Relaxed surfaces of ZnAl5Ir6 (Cmmm)

Miller indices refer to the conventional cell with roughly a = 6.0 Å, b = 18.0 Å, c = 3.0 Å. A slab's termination, or an adsorbate's site, needn't be the most stable one. Unless it was free, the lattice is the bulk crystal's, which may come from another functional.

A (201) slab (20 Al, 24 Ir and 4 Zn atoms), relaxed in RPBE:
48
Lattice="8.576 0 0 4.288 9.0996 0 0 0 20.7832" pbc="T T F"
Zn 4.255 0 6.905
Al 0.041 0 7.129
Al 4.313 3.025 7.097
Al 8.559 3.03 7.098
Al 4.271 6.07 7.098
Al 8.601 6.075 7.097
Ir 6.455 1.497 7.266
Ir 2.128 1.58 7.255
Ir 2.149 4.545 7.269
Ir 6.437 4.555 7.269
Ir 6.416 7.52 7.255
Ir 10.744 7.602 7.266
Zn 2.148 0 9.301
Al 6.445 0 9.315
Al 2.155 3.03 9.309
Al 6.434 3.018 9.304
Al 6.443 6.069 9.309
Al 10.722 6.082 9.304
Ir 4.303 1.525 9.357
Ir 8.574 1.554 9.35
Ir 4.295 4.546 9.36
Ir 8.583 4.554 9.36
Ir 4.286 7.546 9.35
Ir 8.591 7.574 9.357
Ir 6.43 1.525 11.426
Ir 2.159 1.554 11.433
Ir 6.439 4.546 11.423
Ir 2.151 4.554 11.423
Ir 6.447 7.546 11.433
Ir 10.718 7.574 11.426
Zn 0.01 0 11.483
Al 4.289 0 11.468
Al 4.3 3.018 11.479
Al 8.579 3.03 11.474
Al 4.291 6.069 11.474
Al 8.588 6.082 11.479
Ir 4.278 1.497 13.517
Ir 8.606 1.58 13.529
Ir 8.585 4.545 13.514
Ir 4.297 4.555 13.514
Ir 4.318 7.52 13.529
Ir 8.566 7.602 13.517
Al 2.117 0 13.654
Al 2.174 3.03 13.685
Al 6.42 3.025 13.686
Al 6.462 6.07 13.685
Al 10.708 6.075 13.686
Zn 6.478 0 13.878

A (201) slab with H added as an adsorbate (20 Al, 1 H, 24 Ir and 4 Zn atoms), relaxed in RPBE with the first 24 atoms held:
49
Lattice="8.576 0 0 4.288 9.0996 0 0 0 20.7832" pbc="T T F"
Zn 4.255 0 5.655
Al 4.313 3.025 5.847
Al 8.559 3.03 5.848
Al 4.271 6.07 5.848
Al 8.601 6.075 5.847
Al 0.041 0 5.879
Ir 6.455 1.497 6.016
Ir 2.128 1.58 6.005
Ir 2.149 4.545 6.019
Ir 6.437 4.555 6.019
Ir 6.416 7.52 6.005
Ir 10.744 7.602 6.016
Zn 2.148 0 8.051
Al 6.445 0 8.065
Ir 4.303 1.525 8.107
Ir 8.574 1.554 8.1
Al 2.155 3.03 8.059
Al 6.434 3.018 8.054
Ir 4.295 4.546 8.11
Ir 8.583 4.554 8.11
Al 6.443 6.069 8.059
Al 10.722 6.082 8.054
Ir 4.286 7.546 8.1
Ir 8.591 7.574 8.107
Ir 6.435 1.527 10.183
Ir 2.154 1.552 10.189
Al 4.299 3.008 10.221
Al 8.578 3.035 10.228
Ir 6.439 4.548 10.179
Ir 2.151 4.555 10.178
Al 4.29 6.059 10.233
Al 8.587 6.093 10.221
Ir 6.424 7.548 10.181
Ir 10.739 7.571 10.173
Zn 4.295 9.098 10.236
Al 8.578 9.095 10.217
Ir 4.278 1.49 12.264
Ir 8.601 1.58 12.274
Ir 4.296 4.524 12.25
Ir 8.584 4.575 12.262
Ir 8.567 7.6 12.255
Al 2.161 3.024 12.432
Al 6.432 3.019 12.44
Al 6.451 6.097 12.434
Al 10.719 6.104 12.436
Ir 4.314 7.545 12.359
Al 6.413 9.09 12.424
Zn 10.755 9.097 12.667
H 4.324 7.382 13.962

A (201) slab with H added as an adsorbate (20 Al, 1 H, 24 Ir and 4 Zn atoms), relaxed in RPBE with the first 24 atoms held:
49
Lattice="8.576 0 0 4.288 9.0996 0 0 0 20.7832" pbc="T T F"
Zn 4.255 0 5.655
Al 4.313 3.025 5.847
Al 8.559 3.03 5.848
Al 4.271 6.07 5.848
Al 8.601 6.075 5.847
Al 0.041 0 5.879
Ir 6.455 1.497 6.016
Ir 2.128 1.58 6.005
Ir 2.149 4.545 6.019
Ir 6.437 4.555 6.019
Ir 6.416 7.52 6.005
Ir 10.744 7.602 6.016
Zn 2.148 0 8.051
Al 6.445 0 8.065
Ir 4.303 1.525 8.107
Ir 8.574 1.554 8.1
Al 2.155 3.03 8.059
Al 6.434 3.018 8.054
Ir 4.295 4.546 8.11
Ir 8.583 4.554 8.11
Al 6.443 6.069 8.059
Al 10.722 6.082 8.054
Ir 4.286 7.546 8.1
Ir 8.591 7.574 8.107
Zn 0.015 0 10.24
Al 4.291 0 10.236
Ir 6.428 1.524 10.186
Ir 2.168 1.556 10.188
Al 4.304 3.01 10.217
Al 8.58 3.035 10.218
Ir 6.441 4.543 10.174
Ir 2.153 4.556 10.174
Al 4.292 6.065 10.218
Al 8.592 6.089 10.217
Ir 6.456 7.543 10.188
Ir 10.716 7.575 10.186
Ir 4.262 1.488 12.322
Ir 8.599 1.605 12.271
Ir 4.298 4.524 12.252
Ir 8.586 4.575 12.252
Ir 4.311 7.495 12.271
Ir 8.55 7.612 12.322
Al 2.068 0 12.383
Al 2.166 3.035 12.447
Al 6.454 6.065 12.447
Al 6.422 3.021 12.454
Al 10.71 6.079 12.454
Zn 6.549 0 12.642
H 4.571 0 13.353

A (201) slab with OH added as an adsorbate (20 Al, 1 H, 24 Ir, 1 O and 4 Zn atoms), relaxed in RPBE with the first 24 atoms held:
50
Lattice="8.576 0 0 4.288 9.0996 0 0 0 20.7832" pbc="T T F"
Zn 4.255 0 5.655
Al 4.313 3.025 5.847
Al 8.559 3.03 5.848
Al 4.271 6.07 5.848
Al 8.601 6.075 5.847
Al 0.041 0 5.879
Ir 6.455 1.497 6.016
Ir 2.128 1.58 6.005
Ir 2.149 4.545 6.019
Ir 6.437 4.555 6.019
Ir 6.416 7.52 6.005
Ir 10.744 7.602 6.016
Zn 2.148 0 8.051
Al 6.445 0 8.065
Ir 4.303 1.525 8.107
Ir 8.574 1.554 8.1
Al 2.155 3.03 8.059
Al 6.434 3.018 8.054
Ir 4.295 4.546 8.11
Ir 8.583 4.554 8.11
Al 6.443 6.069 8.059
Al 10.722 6.082 8.054
Ir 4.286 7.546 8.1
Ir 8.591 7.574 8.107
Zn 0.011 0.005 10.218
Ir 6.432 1.52 10.18
Ir 2.159 1.554 10.189
Al 4.3 3.006 10.211
Al 8.581 3.027 10.213
Ir 6.424 4.546 10.172
Ir 2.161 4.554 10.237
Al 4.29 6.079 10.215
Al 8.591 6.085 10.21
Ir 6.448 7.554 10.188
Ir 10.72 7.572 10.182
Al 8.58 9.096 10.218
Ir 4.434 4.541 12.228
Ir 8.487 4.551 12.23
Ir 4.274 1.507 12.257
Ir 8.619 1.573 12.275
Ir 4.303 7.54 12.263
Ir 8.574 7.578 12.267
Al 6.426 9.095 12.42
Al 2.156 3.01 12.459
Al 6.444 2.981 12.46
Al 6.453 6.109 12.452
Al 10.71 6.092 12.468
Zn 6.463 0.006 12.643
O 2.566 4.543 13.709
H 2.818 4.54 14.651

A (201) slab with OH added as an adsorbate (20 Al, 1 H, 24 Ir, 1 O and 4 Zn atoms), relaxed in RPBE with the first 24 atoms held:
50
Lattice="8.576 0 0 4.288 9.0996 0 0 0 20.7832" pbc="T T F"
Zn 4.255 0 5.655
Al 4.313 3.025 5.847
Al 8.559 3.03 5.848
Al 4.271 6.07 5.848
Al 8.601 6.075 5.847
Al 0.041 0 5.879
Ir 6.455 1.497 6.016
Ir 2.128 1.58 6.005
Ir 2.149 4.545 6.019
Ir 6.437 4.555 6.019
Ir 6.416 7.52 6.005
Ir 10.744 7.602 6.016
Zn 2.148 0 8.051
Al 6.445 0 8.065
Ir 4.303 1.525 8.107
Ir 8.574 1.554 8.1
Al 2.155 3.03 8.059
Al 6.434 3.018 8.054
Ir 4.295 4.546 8.11
Ir 8.583 4.554 8.11
Al 6.443 6.069 8.059
Al 10.722 6.082 8.054
Ir 4.286 7.546 8.1
Ir 8.591 7.574 8.107
Ir 6.426 1.534 10.174
Ir 2.161 1.554 10.188
Al 4.292 3.021 10.209
Al 8.58 3.016 10.212
Ir 6.433 4.545 10.165
Ir 10.724 4.563 10.184
Al 4.292 6.075 10.224
Al 8.588 6.08 10.216
Ir 6.472 7.556 10.19
Ir 10.708 7.561 10.231
Zn 4.297 9.098 10.208
Al 8.579 9.093 10.248
Ir 8.556 4.517 12.219
Ir 4.277 1.545 12.263
Ir 8.623 1.546 12.273
Ir 4.284 4.539 12.259
Ir 8.466 7.522 12.288
Ir 4.351 7.555 12.258
Al 2.156 0.003 12.425
Al 2.145 3.028 12.445
Al 6.439 3.025 12.441
Al 6.404 6.037 12.429
Zn 6.464 0.053 12.522
Al 10.775 6.05 12.55
O 9.958 6.98 13.958
H 9.463 6.471 14.624
